Relaxed point defects in LuCuO2 (P63/mmc)

Each is one defect in a periodic cell, named by the atoms that it adds and removes. Nearby atoms may have rearranged, and its site needn't be the most stable one. Unless it was free, the lattice is the bulk crystal's, which may come from another functional.

One O vacancy (Cu18Lu18O35, charge +2), loosely relaxed in r2SCAN:
71
Lattice="10.2813 0 0 5.1406 8.9038 0 0 0 11.3789" pbc="T T T"
Lu 3.415 0.011 0.007
Lu 6.844 0.013 0.026
Lu 10.269 5.943 0.029
Lu 5.132 2.978 0.072
Lu 6.845 5.943 0.058
Lu 13.683 5.953 0.123
O 3.354 2.029 1.017
O 6.905 2.032 0.998
O 8.545 4.881 0.996
O 11.971 4.872 1.024
O 6.783 7.948 1.017
O 10.261 7.929 1.043
O 13.758 7.976 1.028
O 5.139 4.955 1.062
Cu 3.325 1.994 2.832
Cu 6.83 1.99 2.816
Cu 11.98 4.896 2.846
Cu 8.531 4.968 2.814
Cu 6.806 7.957 2.831
Cu 5.15 4.959 2.868
Cu 10.27 7.922 2.864
Cu 13.755 7.976 2.851
Cu 0.983 1.348 3.132
O 3.4 1.972 4.642
O 6.827 1.955 4.626
O 10.298 1.965 4.59
O 8.568 4.978 4.624
O 6.844 7.935 4.643
O 11.969 4.941 4.659
O 5.135 4.952 4.665
O 10.266 7.923 4.678
O 13.701 7.941 4.663
Lu 8.573 2.963 5.58
Lu 3.424 0.002 5.736
Lu 6.842 0.004 5.718
Lu 10.259 0.006 5.745
Lu 5.14 2.969 5.68
Lu 11.975 2.982 5.732
Lu 6.853 5.935 5.686
Lu 10.271 5.942 5.713
Lu 13.691 5.945 5.663
O 5.129 1.009 6.746
O 8.56 1.033 6.728
O 6.877 3.942 6.672
O 10.241 3.942 6.725
O 3.428 3.966 6.706
O 5.133 6.918 6.712
O 8.549 6.927 6.746
O 11.995 6.924 6.748
O 1.704 0.997 6.758
Cu 8.619 1.066 8.543
Cu 10.242 3.876 8.54
Cu 3.483 4.012 8.509
Cu 6.81 3.974 8.476
Cu 5.115 6.859 8.514
Cu 1.634 1.037 8.569
Cu 5.126 1.018 8.564
Cu 8.544 6.928 8.563
Cu 12.003 6.92 8.569
O 3.502 4.034 10.329
O 6.749 4.017 10.296
O 5.11 6.836 10.332
O 1.64 1.034 10.404
O 5.124 1.018 10.39
O 8.609 1.028 10.38
O 10.269 3.908 10.378
O 8.542 6.932 10.387
O 12.002 6.925 10.399
Lu 8.412 3.06 11.145
Lu 1.839 3.069 11.155
Lu 5.119 8.753 11.169

One O vacancy (Cu18Lu18O35, charge +1, atomic moments summing to 0.6 μB), loosely relaxed in r2SCAN:
71
Lattice="10.2813 0 0 5.1406 8.9038 0 0 0 11.3789" pbc="T T T"
Lu 5.142 2.957 0.019
Lu 3.428 5.934 0.022
Lu 6.864 5.937 0.022
Lu 10.293 5.929 0.015
Lu 12.004 8.896 0.014
O 3.447 1.967 1.027
O 6.879 1.993 1.013
O 5.15 4.939 1.023
O 8.565 4.913 1.014
O 12.01 4.937 1.039
O 6.869 7.9 1.024
O 10.284 7.911 1.036
O 13.724 7.906 1.036
Cu 10.773 1.688 2.771
Cu 3.195 1.943 2.836
Cu 6.871 1.97 2.83
Cu 8.579 4.933 2.831
Cu 5.131 4.95 2.837
Cu 6.769 8.137 2.833
Cu 11.976 4.875 2.857
Cu 10.285 7.919 2.857
Cu 13.758 7.977 2.854
O 6.843 1.967 4.641
O 10.288 1.978 4.596
O 5.118 4.961 4.643
O 8.571 4.963 4.641
O 6.836 7.958 4.649
O 3.379 1.974 4.652
O 11.969 4.946 4.671
O 10.266 7.925 4.673
O 13.695 7.939 4.668
Lu 8.568 2.969 5.635
Lu 3.413 0.01 5.72
Lu 6.841 0.012 5.714
Lu 10.266 0.025 5.702
Lu 5.127 2.975 5.656
Lu 11.968 2.972 5.708
Lu 6.842 5.948 5.659
Lu 10.266 5.944 5.712
Lu 13.694 5.947 5.688
O 5.125 1.019 6.725
O 8.561 1.023 6.744
O 3.424 3.963 6.714
O 6.847 3.964 6.681
O 10.25 3.952 6.746
O 5.137 6.932 6.714
O 8.538 6.928 6.726
O 11.988 6.931 6.732
O 1.695 1.002 6.762
Cu 5.141 1.01 8.539
Cu 3.418 3.947 8.526
Cu 6.859 3.953 8.492
Cu 5.145 6.939 8.526
Cu 8.551 6.914 8.539
Cu 11.998 6.92 8.546
Cu 1.634 1.037 8.58
Cu 8.644 1.049 8.566
Cu 10.271 3.861 8.568
O 3.434 3.952 10.35
O 6.841 3.961 10.318
O 5.146 6.918 10.349
O 1.66 1.023 10.413
O 5.159 0.989 10.356
O 8.641 1.01 10.406
O 10.303 3.88 10.41
O 8.577 6.907 10.357
O 12.005 6.918 10.364
Lu 8.487 3.014 11.275
Lu 1.801 3.002 11.358
Lu 5.154 8.812 11.35
Lu 8.581 8.896 11.363

One Lu vacancy (Cu18Lu17O36, charge -3), loosely relaxed in r2SCAN:
71
Lattice="10.2813 0 0 5.1406 8.9038 0 0 0 11.3789" pbc="T T T"
Lu 6.917 0 -0.001
Lu 10.28 5.939 0.019
O 8.567 4.946 1.009
O 11.992 4.947 1.01
O 10.28 7.916 1.011
O 3.442 1.988 1.068
O 6.835 1.99 1.068
O 10.282 2.273 1.134
O 5.14 4.929 1.068
O 7.104 7.772 1.135
O 13.463 7.774 1.131
Cu 8.565 4.947 2.816
Cu 11.997 4.949 2.817
Cu 10.282 7.919 2.818
Cu 3.459 1.998 2.869
Cu 6.82 2 2.869
Cu 10.281 2.144 2.894
Cu 5.14 4.909 2.869
Cu 6.996 7.836 2.895
Cu 13.566 7.834 2.892
O 8.551 4.939 4.643
O 12.009 4.939 4.643
O 10.279 7.931 4.645
O 3.447 1.993 4.69
O 6.831 1.993 4.69
O 10.279 1.978 4.7
O 5.139 4.921 4.69
O 6.852 7.917 4.701
O 13.707 7.916 4.699
Lu 10.282 5.935 5.618
Lu 3.432 0.004 5.688
Lu 6.847 0.003 5.686
Lu 10.281 0.001 5.688
Lu 8.564 2.974 5.686
Lu 11.996 2.974 5.685
Lu 6.854 5.932 5.686
Lu 13.705 5.933 5.686
Lu 5.141 2.967 5.753
O 1.713 0.993 6.675
O 5.141 0.974 6.731
O 8.568 0.991 6.672
O 3.412 3.967 6.727
O 6.869 3.968 6.729
O 10.281 3.984 6.68
O 5.14 6.928 6.673
O 8.591 6.913 6.677
O 11.972 6.915 6.679
Cu 1.856 1.075 8.481
Cu 8.422 1.072 8.477
Cu 10.28 3.997 8.501
Cu 5.137 6.765 8.479
Cu 8.601 6.907 8.498
Cu 11.961 6.908 8.5
Cu 5.139 0.989 8.557
Cu 3.421 3.957 8.553
Cu 6.857 3.957 8.555
O 1.959 1.134 10.242
O 8.314 1.136 10.238
O 5.139 6.637 10.239
O 10.281 3.979 10.302
O 8.585 6.917 10.299
O 11.978 6.918 10.301
O 5.14 0.99 10.363
O 3.426 3.962 10.359
O 6.855 3.963 10.362
Lu 5.14 2.971 11.35
Lu 1.683 2.916 11.374
Lu 8.598 2.914 11.375
Lu 6.824 5.996 11.377
Lu 13.737 5.993 11.377
Lu 8.502 8.903 11.375

One Cu vacancy (Cu17Lu18O36, charge -1), loosely relaxed in r2SCAN:
71
Lattice="10.2813 0 0 5.1406 8.9038 0 0 0 11.3789" pbc="T T T"
Lu 3.426 0 0.002
Lu 6.857 0.001 0.002
Lu 10.281 5.933 0
Lu 10.281 0.045 0.058
Lu 8.609 2.944 0.057
Lu 11.953 2.945 0.057
O 3.444 1.975 1.032
O 6.836 1.976 1.031
O 10.281 1.977 0.989
O 5.14 4.946 1.022
O 8.56 4.963 1.032
O 12.001 4.963 1.032
O 6.864 7.899 1.032
O 10.281 7.913 1.03
O 13.697 7.899 1.032
Cu 3.533 1.971 2.843
Cu 6.748 1.972 2.843
Cu 5.14 4.946 2.842
Cu 8.522 5.04 2.843
Cu 12.041 5.042 2.844
Cu 6.912 7.828 2.844
Cu 13.65 7.826 2.844
Cu 10.282 7.915 2.843
O 3.445 1.975 4.655
O 6.835 1.976 4.655
O 10.279 1.978 4.7
O 5.139 4.946 4.663
O 8.56 4.963 4.655
O 12.001 4.963 4.655
O 6.865 7.899 4.655
O 10.28 7.914 4.655
O 13.697 7.899 4.656
Lu 10.282 0.045 5.631
Lu 8.606 2.945 5.631
Lu 11.955 2.944 5.631
Lu 3.426 0.001 5.686
Lu 6.855 0.001 5.685
Lu 5.141 2.973 5.713
Lu 3.431 5.934 5.713
Lu 6.85 5.933 5.712
Lu 10.281 5.935 5.685
O 1.735 0.977 6.719
O 5.142 0.982 6.719
O 8.549 0.978 6.718
O 3.418 3.952 6.719
O 6.865 3.952 6.72
O 10.281 3.981 6.718
O 5.141 6.937 6.719
O 8.575 6.929 6.718
O 11.988 6.93 6.719
Cu 1.75 0.967 8.534
Cu 5.141 0.976 8.533
Cu 8.531 0.968 8.533
Cu 3.42 3.953 8.533
Cu 6.86 3.953 8.534
Cu 10.281 3.999 8.532
Cu 5.14 6.932 8.533
Cu 8.578 6.931 8.532
Cu 11.984 6.931 8.532
O 1.734 0.977 10.348
O 5.141 0.98 10.347
O 8.549 0.978 10.347
O 3.417 3.951 10.347
O 6.865 3.952 10.348
O 10.281 3.98 10.346
O 5.141 6.937 10.347
O 8.575 6.929 10.346
O 11.988 6.93 10.346
Lu 5.141 2.971 11.352
Lu 3.43 5.934 11.352
Lu 6.851 5.935 11.353

One interstitial Lu atom (Cu18Lu19O36, charge +2, atomic moments summing to 0.7 μB), relaxed in r2SCAN:
73
Lattice="10.2813 0 0 5.1406 8.9038 0 0 0 11.3789" pbc="T T T"
Lu 6.851 5.931 0.101
O 6.83 1.978 1
O 5.093 4.893 0.992
O 8.61 4.918 0.992
O 11.983 4.951 0.992
O 10.263 7.898 0.993
O 13.725 7.911 0.995
O 3.266 1.889 1.211
O 10.47 1.869 1.23
O 6.849 8.2 1.244
Lu 1.705 0.993 2.814
Cu 6.854 2.1 2.812
Cu 4.201 2.501 2.811
Cu 9.547 2.631 2.81
Cu 5.267 4.886 2.811
Cu 8.455 4.889 2.811
Cu 11.965 4.965 2.814
Cu 6.927 6.936 2.812
Cu 10.276 7.864 2.813
Cu 13.692 7.884 2.812
O 3.267 1.89 4.413
O 10.467 1.871 4.396
O 6.847 8.199 4.377
O 6.832 1.975 4.624
O 5.093 4.896 4.63
O 8.609 4.919 4.63
O 11.983 4.951 4.637
O 10.266 7.897 4.633
O 13.723 7.911 4.63
Lu 6.852 5.929 5.525
Lu 8.568 2.962 5.628
Lu 11.994 8.89 5.642
Lu 5.155 2.971 5.705
Lu 11.994 2.983 5.691
Lu 10.277 5.934 5.701
Lu 13.707 5.937 5.67
Lu 5.138 8.895 5.716
Lu 8.57 8.893 5.699
O 1.719 0.999 6.686
O 5.123 0.994 6.674
O 8.582 1.012 6.669
O 3.427 3.925 6.679
O 10.268 3.905 6.677
O 6.872 3.978 6.657
O 5.205 6.915 6.661
O 8.492 6.921 6.665
O 11.999 6.931 6.691
Cu 1.722 1.003 8.501
Cu 5.095 1.012 8.5
Cu 8.607 1.04 8.501
Cu 3.424 3.888 8.5
Cu 10.256 3.86 8.502
Cu 6.883 3.998 8.504
Cu 5.255 6.916 8.502
Cu 8.434 6.925 8.503
Cu 12.001 6.935 8.502
O 1.717 1.002 10.316
O 5.126 0.992 10.325
O 8.579 1.01 10.333
O 3.425 3.927 10.321
O 10.267 3.905 10.328
O 6.871 3.978 10.35
O 5.204 6.915 10.343
O 8.492 6.921 10.342
O 12 6.933 10.313
Lu 5.15 2.968 11.295
Lu 11.996 2.984 11.314
Lu 10.281 5.935 11.303
Lu 13.705 5.936 11.333
Lu 5.136 8.896 11.284
Lu 8.572 8.896 11.299
Lu 8.567 2.96 11.373
Lu 11.993 8.89 11.365

O in place of one Lu atom (Cu18Lu17O37, charge -1, atomic moments summing to 2 μB), loosely relaxed in r2SCAN:
72
Lattice="10.2813 0 0 5.1406 8.9038 0 0 0 11.3789" pbc="T T T"
Lu 8.627 2.95 0.014
Lu 5.172 2.989 0.003
Lu 6.866 6.001 0.022
Lu 10.313 5.956 0.022
O 14.1 8.142 0.534
O 3.46 2 1.045
O 12.026 4.928 0.999
O 8.594 4.962 1.013
O 10.278 7.954 0.998
O 6.872 1.974 1.06
O 10.318 2.281 1.133
O 5.142 4.968 1.064
O 7.134 7.803 1.133
O 12.997 7.508 1.365
Cu 3.486 2.015 2.845
Cu 8.602 4.965 2.811
Cu 12.045 4.958 2.808
Cu 10.311 7.952 2.806
Cu 6.836 1.988 2.857
Cu 10.343 2.174 2.88
Cu 5.142 4.931 2.86
Cu 7.052 7.873 2.88
Cu 13.352 7.706 3.079
O 8.594 4.956 4.625
O 12.061 4.96 4.637
O 10.323 7.961 4.635
O 3.475 2.002 4.664
O 6.874 1.994 4.673
O 10.326 1.995 4.676
O 5.162 4.953 4.677
O 6.892 7.944 4.676
O 13.759 7.939 4.786
Lu 10.319 5.957 5.61
Lu 0.055 0.03 5.696
Lu 3.471 0.021 5.682
Lu 6.876 0.025 5.723
Lu 1.756 2.992 5.677
Lu 5.177 2.985 5.695
Lu 8.601 2.998 5.661
Lu 3.461 5.941 5.733
Lu 6.9 5.946 5.651
O 1.761 1.017 6.681
O 5.167 1.012 6.725
O 8.619 1.031 6.662
O 3.462 3.962 6.725
O 6.9 3.985 6.723
O 10.315 4 6.67
O 5.209 6.946 6.665
O 8.621 6.929 6.671
O 11.992 6.924 6.682
Cu 8.398 1.199 8.43
Cu 5.243 6.656 8.432
Cu 5.171 1.038 8.542
Cu 1.878 1.084 8.479
Cu 3.489 3.962 8.541
Cu 10.296 4.035 8.491
Cu 8.635 6.889 8.491
Cu 11.942 6.896 8.489
Cu 6.88 3.987 8.557
O 1.945 1.127 10.227
O 8.255 1.266 10.152
O 5.223 6.519 10.156
O 5.167 1.022 10.342
O 3.467 3.968 10.342
O 10.299 3.998 10.292
O 8.608 6.922 10.293
O 11.978 6.918 10.281
O 6.886 3.981 10.368
Lu 3.391 0.018 11.343
Lu 6.923 0.023 11.301
Lu 1.708 2.931 11.347
Lu 3.479 5.987 11.304

O in place of one Lu atom (Cu18Lu17O37, charge -3), loosely relaxed in r2SCAN:
72
Lattice="10.2813 0 0 5.1406 8.9038 0 0 0 11.3789" pbc="T T T"
Lu 10.279 5.914 0.038
Lu 8.512 8.886 -0.001
Lu 12.049 8.883 0.002
O 10.285 1.556 0.543
O 8.53 4.943 0.991
O 12.029 4.946 0.995
O 10.279 7.9 1.007
O 3.416 1.986 1.076
O 6.866 1.985 1.076
O 5.141 4.919 1.052
O 7.106 7.749 1.125
O 13.463 7.754 1.123
O 10.277 2.838 1.386
Cu 8.541 4.914 2.801
Cu 12.019 4.914 2.805
Cu 10.279 7.875 2.807
Cu 3.45 1.991 2.874
Cu 6.835 1.993 2.875
Cu 5.146 4.872 2.85
Cu 7.014 7.77 2.884
Cu 13.556 7.774 2.882
Cu 10.283 2.39 3.09
O 8.552 4.86 4.633
O 12.017 4.861 4.635
O 10.283 7.879 4.626
O 3.442 1.949 4.693
O 6.842 1.95 4.694
O 5.142 4.863 4.67
O 6.853 7.859 4.685
O 13.714 7.856 4.684
O 10.285 1.913 4.794
Lu 10.285 5.883 5.583
Lu 1.733 2.921 5.744
Lu 5.141 2.916 5.741
Lu 8.557 2.92 5.744
Lu 3.426 5.878 5.662
Lu 6.862 5.878 5.655
Lu 5.143 8.825 5.694
Lu 8.581 8.846 5.666
Lu 11.99 8.844 5.664
O 1.726 0.909 6.643
O 8.563 0.908 6.644
O 5.146 0.918 6.718
O 3.434 3.929 6.727
O 6.853 3.93 6.723
O 10.285 3.96 6.679
O 5.147 6.851 6.654
O 8.598 6.853 6.66
O 11.971 6.854 6.662
Cu 8.299 1.048 8.415
Cu 1.985 1.055 8.416
Cu 3.465 3.92 8.548
Cu 6.819 3.923 8.545
Cu 10.284 4.021 8.491
Cu 5.14 6.694 8.456
Cu 8.628 6.867 8.485
Cu 11.939 6.867 8.487
Cu 5.14 0.963 8.555
O 2.113 1.148 10.155
O 8.16 1.147 10.153
O 5.14 6.638 10.216
O 6.843 3.94 10.348
O 10.283 3.995 10.285
O 8.597 6.901 10.288
O 11.966 6.9 10.29
O 5.141 0.979 10.372
O 3.441 3.939 10.352
Lu 1.697 2.897 11.303
Lu 8.585 2.895 11.296
Lu 5.144 2.946 11.368
Lu 3.462 5.988 11.355
Lu 6.819 5.986 11.353

O in place of one Lu atom (Cu18Lu17O37, charge -5), relaxed in r2SCAN:
72
Lattice="10.2813 0 0 5.1406 8.9038 0 0 0 11.3789" pbc="T T T"
Lu 5.136 2.902 0.014
Lu 8.506 8.868 0.204
Lu 12.049 8.866 0.199
Lu 10.276 5.916 0.329
O 10.277 2.267 0.94
O 8.502 4.799 1.041
O 12.049 4.798 1.039
O 3.38 2.025 1.086
O 6.892 2.023 1.086
O 5.135 4.872 1.084
O 7.028 7.66 1.219
O 13.528 7.663 1.217
O 10.28 7.938 1.283
Cu 10.283 2.192 2.711
Cu 8.512 4.835 2.844
Cu 12.052 4.838 2.842
Cu 3.417 2.008 2.883
Cu 6.87 2.008 2.884
Cu 5.146 4.873 2.886
Cu 7.004 7.758 2.976
Cu 13.561 7.757 2.974
Cu 10.288 7.958 3.083
O 10.288 1.964 4.522
O 3.467 1.88 4.71
O 6.831 1.88 4.711
O 5.149 4.935 4.71
O 8.586 4.993 4.673
O 11.99 4.995 4.671
O 6.963 7.902 4.778
O 13.612 7.903 4.776
O 10.288 7.955 4.908
Lu 1.704 2.949 5.568
Lu 8.592 2.947 5.573
Lu 5.147 8.899 5.554
Lu 5.15 2.933 5.682
Lu 3.423 5.923 5.738
Lu 6.875 5.923 5.74
Lu 10.288 5.919 5.835
Lu 3.412 0.006 5.986
Lu 6.884 0.004 5.987
O 1.592 1.042 6.626
O 8.705 1.038 6.626
O 10.291 3.878 6.614
O 3.409 3.911 6.667
O 6.89 3.911 6.672
O 5.149 6.958 6.664
O 8.551 6.86 6.833
O 12.029 6.857 6.833
O 5.148 1.069 6.868
Cu 1.679 1.038 8.471
Cu 8.602 1.034 8.469
Cu 3.466 3.932 8.494
Cu 6.816 3.934 8.498
Cu 10.282 4.068 8.468
Cu 5.142 6.735 8.473
Cu 5.142 0.949 8.703
Cu 8.697 6.838 8.666
Cu 11.867 6.834 8.666
O 10.281 2.161 9.308
O 2.224 0.941 10.191
O 8.043 0.948 10.184
O 5.134 6.551 10.231
O 3.45 3.907 10.297
O 6.823 3.908 10.302
O 10.271 4.403 10.285
O 5.137 0.886 10.516
O 8.632 6.905 10.476
O 11.922 6.905 10.477
Lu 8.722 2.826 10.958
Lu 11.83 2.827 10.952
Lu 3.429 5.916 11.377
Lu 6.84 5.917 11.375

O in place of one Lu atom (Cu18Lu17O37, charge -2, atomic moments summing to 1 μB), loosely relaxed in r2SCAN:
72
Lattice="10.2813 0 0 5.1406 8.9038 0 0 0 11.3789" pbc="T T T"
Lu 8.631 2.947 0.009
Lu 6.863 6.005 0.013
Lu 10.314 5.957 0.034
O 14.092 8.137 0.547
O 3.464 2.002 1.046
O 12.026 4.924 0.998
O 8.594 4.963 1.009
O 10.276 7.956 0.997
O 6.873 1.977 1.064
O 10.317 2.288 1.129
O 5.144 4.966 1.068
O 7.138 7.799 1.13
O 12.981 7.497 1.374
Cu 3.489 2.017 2.846
Cu 12.042 4.947 2.807
Cu 8.602 4.964 2.808
Cu 10.307 7.955 2.807
Cu 6.838 1.989 2.862
Cu 10.342 2.176 2.881
Cu 5.142 4.925 2.865
Cu 7.046 7.874 2.881
Cu 13.341 7.701 3.087
O 8.592 4.956 4.624
O 12.064 4.96 4.637
O 10.325 7.966 4.637
O 3.48 2.005 4.666
O 6.871 1.994 4.68
O 10.324 1.995 4.679
O 5.16 4.949 4.683
O 6.892 7.944 4.679
O 13.756 7.938 4.791
Lu 10.318 5.957 5.594
Lu 0.056 0.032 5.693
Lu 3.469 0.022 5.679
Lu 6.876 0.027 5.731
Lu 1.754 2.991 5.669
Lu 5.179 2.986 5.71
Lu 8.603 2.998 5.661
Lu 3.463 5.94 5.74
Lu 6.9 5.948 5.654
O 1.76 1.018 6.67
O 5.163 1.009 6.726
O 8.622 1.031 6.655
O 3.456 3.96 6.725
O 6.904 3.986 6.719
O 10.317 4.005 6.664
O 8.627 6.929 6.666
O 11.986 6.922 6.681
O 5.209 6.95 6.654
Cu 8.411 1.183 8.428
Cu 5.236 6.662 8.425
Cu 5.166 1.041 8.545
Cu 1.885 1.089 8.471
Cu 3.489 3.96 8.544
Cu 10.295 4.04 8.487
Cu 8.639 6.895 8.488
Cu 11.94 6.895 8.49
Cu 6.88 3.985 8.554
O 1.958 1.134 10.223
O 8.251 1.269 10.155
O 5.222 6.508 10.156
O 5.168 1.022 10.347
O 3.466 3.968 10.346
O 10.301 4.004 10.289
O 8.615 6.922 10.291
O 11.977 6.917 10.282
O 6.886 3.978 10.368
Lu 3.385 0.018 11.345
Lu 6.931 0.026 11.304
Lu 1.704 2.926 11.348
Lu 3.486 5.992 11.304
Lu 5.176 2.992 11.374

O in place of one Lu atom (Cu18Lu17O37, charge -4, atomic moments summing to 1 μB), relaxed in r2SCAN:
72
Lattice="10.2813 0 0 5.1406 8.9038 0 0 0 11.3789" pbc="T T T"
Lu 5.121 2.914 0.059
Lu 8.597 2.861 0.129
Lu 3.451 5.92 0.086
Lu 10.272 5.877 0.123
Lu 8.506 8.853 0.17
O 11.991 4.839 1.047
O 6.822 1.89 1.115
O 3.377 1.98 1.12
O 5.178 4.898 1.102
O 8.511 4.913 1.058
O 10.328 7.875 1.075
O 10.375 2.276 1.163
O 7.09 7.638 1.183
O 13.444 7.748 1.153
Cu 6.784 1.875 2.911
Cu 3.298 2.051 2.938
Cu 10.425 2.191 2.946
Cu 11.963 4.74 2.873
Cu 5.218 4.91 2.898
Cu 8.45 4.975 2.853
Cu 6.969 7.691 2.936
Cu 13.494 7.84 2.916
Cu 10.372 7.913 2.874
O 6.786 1.894 4.724
O 11.962 4.805 4.719
O 5.195 4.926 4.712
O 8.443 4.98 4.666
O 6.821 7.801 4.728
O 10.33 7.945 4.69
O 13.618 7.936 4.72
O 3.327 2.022 4.779
O 10.359 2.011 4.775
Lu 8.541 2.958 5.586
Lu 10.254 5.905 5.571
Lu 13.673 5.891 5.591
Lu 8.538 8.886 5.609
Lu 15.403 8.884 5.624
Lu 5.097 2.947 5.727
Lu 6.825 5.909 5.904
Lu 11.971 8.881 5.886
Lu 11.939 2.942 6.206
O 1.701 0.763 6.721
O 8.602 1.012 6.695
O 3.52 4.044 6.747
O 10.064 4.065 6.698
O 11.957 6.826 6.711
O 5.041 6.933 6.689
O 8.618 6.931 6.718
O 5.056 0.966 6.774
O 6.856 3.87 6.762
O 11.779 2.857 8.433
Cu 8.432 1.089 8.502
Cu 10.148 4.045 8.547
Cu 5.046 6.709 8.492
Cu 11.946 6.806 8.535
Cu 8.653 6.908 8.545
Cu 1.857 0.903 8.559
Cu 5.066 0.962 8.605
Cu 6.846 3.851 8.595
Cu 3.524 3.993 8.597
O 1.922 0.873 10.348
O 8.339 1.13 10.269
O 5.082 6.596 10.258
O 11.967 6.826 10.34
O 5.108 0.94 10.417
O 3.479 3.923 10.428
O 6.846 3.875 10.41
O 10.139 4.001 10.374
O 8.623 6.896 10.352
Lu 11.925 2.851 11.118
Lu 6.819 5.948 11.3
Lu 12.063 8.843 11.33

O in place of one Cu atom (Cu17Lu18O37, charge -1), loosely relaxed in r2SCAN:
72
Lattice="10.2813 0 0 5.1406 8.9038 0 0 0 11.3789" pbc="T T T"
Lu 10.271 0.014 0.049
Lu 8.604 2.918 0.015
Lu 11.944 2.922 0.015
Lu 3.418 5.901 0.019
Lu 6.848 5.903 0.013
Lu 8.557 8.875 0.009
Lu 11.993 8.876 0.007
O 10.274 1.952 0.931
O 3.442 1.967 0.988
O 6.821 1.967 0.986
O 5.134 4.886 1.032
O 8.568 4.918 1.019
O 11.974 4.918 1.021
O 10.274 7.879 1.026
O 6.853 7.883 1.053
O 13.692 7.883 1.054
Cu 3.568 1.964 2.796
Cu 6.713 1.961 2.796
Cu 8.533 5.079 2.829
Cu 12.023 5.075 2.831
Cu 10.286 7.879 2.841
Cu 5.145 4.919 2.858
Cu 6.889 7.807 2.872
Cu 13.674 7.81 2.873
O 10.302 3.049 3.95
O 10.294 1.685 4.547
O 3.471 1.97 4.607
O 6.825 1.965 4.606
O 8.531 5.073 4.648
O 12.048 5.071 4.65
O 5.151 4.954 4.685
O 6.843 7.888 4.693
O 10.292 7.911 4.656
O 13.738 7.893 4.693
Lu 8.618 2.974 5.466
Lu 11.964 2.975 5.486
Lu 3.429 0.008 5.66
Lu 6.873 0.006 5.67
Lu 5.152 2.966 5.703
Lu 3.434 5.93 5.736
Lu 6.867 5.928 5.742
Lu 10.293 5.934 5.695
Lu 5.153 8.857 5.796
O 10.287 3.904 6.649
O 1.744 1.033 6.69
O 5.149 0.982 6.703
O 8.563 1.039 6.684
O 3.378 3.912 6.672
O 6.928 3.907 6.671
O 8.59 6.954 6.733
O 11.995 6.951 6.736
O 5.147 6.913 6.783
Cu 5.14 0.947 8.517
Cu 1.764 0.997 8.509
Cu 8.523 1.006 8.503
Cu 3.371 3.92 8.493
Cu 6.918 3.911 8.492
Cu 10.274 3.926 8.472
Cu 8.576 6.938 8.542
Cu 11.993 6.936 8.545
Cu 5.134 6.9 8.59
O 1.732 0.936 10.325
O 5.133 0.934 10.33
O 8.535 0.937 10.32
O 3.403 3.951 10.31
O 6.863 3.951 10.308
O 10.272 3.962 10.292
O 5.131 6.892 10.392
O 8.552 6.903 10.353
O 11.996 6.901 10.356
Lu 5.133 2.948 11.284
Lu 10.271 5.904 11.358

O in place of one Cu atom (Cu17Lu18O37, charge -3), relaxed in r2SCAN:
72
Lattice="10.2813 0 0 5.1406 8.9038 0 0 0 11.3789" pbc="T T T"
Lu 5.141 2.995 0.093
Lu 10.28 5.948 0.162
Lu 10.283 0.044 0.682
O 3.407 1.967 1.023
O 6.872 1.967 1.023
O 10.278 2.156 1.002
O 5.141 5.017 1.009
O 8.503 4.951 1.017
O 12.056 4.951 1.018
O 7.042 7.823 0.986
O 13.518 7.826 0.987
O 10.28 7.99 1.009
Cu 3.491 1.944 2.838
Cu 6.79 1.947 2.838
Cu 5.151 5.043 2.837
Cu 8.418 5.103 2.837
Cu 12.139 5.114 2.838
Cu 7.076 7.725 2.832
Cu 13.476 7.73 2.834
Cu 10.292 7.983 2.838
O 5.138 8.724 2.829
O 3.411 1.972 4.652
O 6.872 1.973 4.653
O 10.283 2.162 4.662
O 5.143 5.023 4.665
O 8.507 4.958 4.659
O 12.057 4.958 4.659
O 7.045 7.832 4.68
O 13.52 7.832 4.682
O 10.283 7.996 4.667
Lu 10.285 0.05 4.966
Lu 10.283 5.957 5.517
Lu 5.142 3.001 5.586
Lu 8.618 2.955 5.701
Lu 11.949 2.954 5.703
Lu 3.415 0.022 5.781
Lu 6.869 0.023 5.782
Lu 6.853 5.977 5.796
Lu 13.714 5.975 5.797
O 1.679 0.981 6.69
O 8.605 0.984 6.692
O 5.142 1.076 6.725
O 3.467 3.946 6.721
O 6.818 3.946 6.719
O 10.283 4.069 6.717
O 8.653 6.907 6.731
O 11.915 6.907 6.732
O 5.142 7.031 6.689
Cu 1.597 0.923 8.524
Cu 8.684 0.924 8.526
Cu 5.142 1.102 8.528
Cu 3.49 3.923 8.529
Cu 6.788 3.921 8.526
Cu 10.283 4.122 8.526
Cu 8.706 6.881 8.53
Cu 11.858 6.879 8.53
Cu 5.139 7.143 8.525
O 5.139 1.071 10.331
O 3.466 3.938 10.337
O 6.814 3.937 10.333
O 10.28 4.065 10.334
O 8.653 6.902 10.328
O 11.91 6.9 10.329
O 1.674 0.973 10.361
O 8.609 0.973 10.363
O 5.139 7.029 10.362
Lu 3.414 0.018 11.275
Lu 6.865 0.018 11.273
Lu 8.614 2.952 11.346
Lu 11.945 2.95 11.346
Lu 6.851 5.968 11.256
Lu 13.712 5.969 11.259
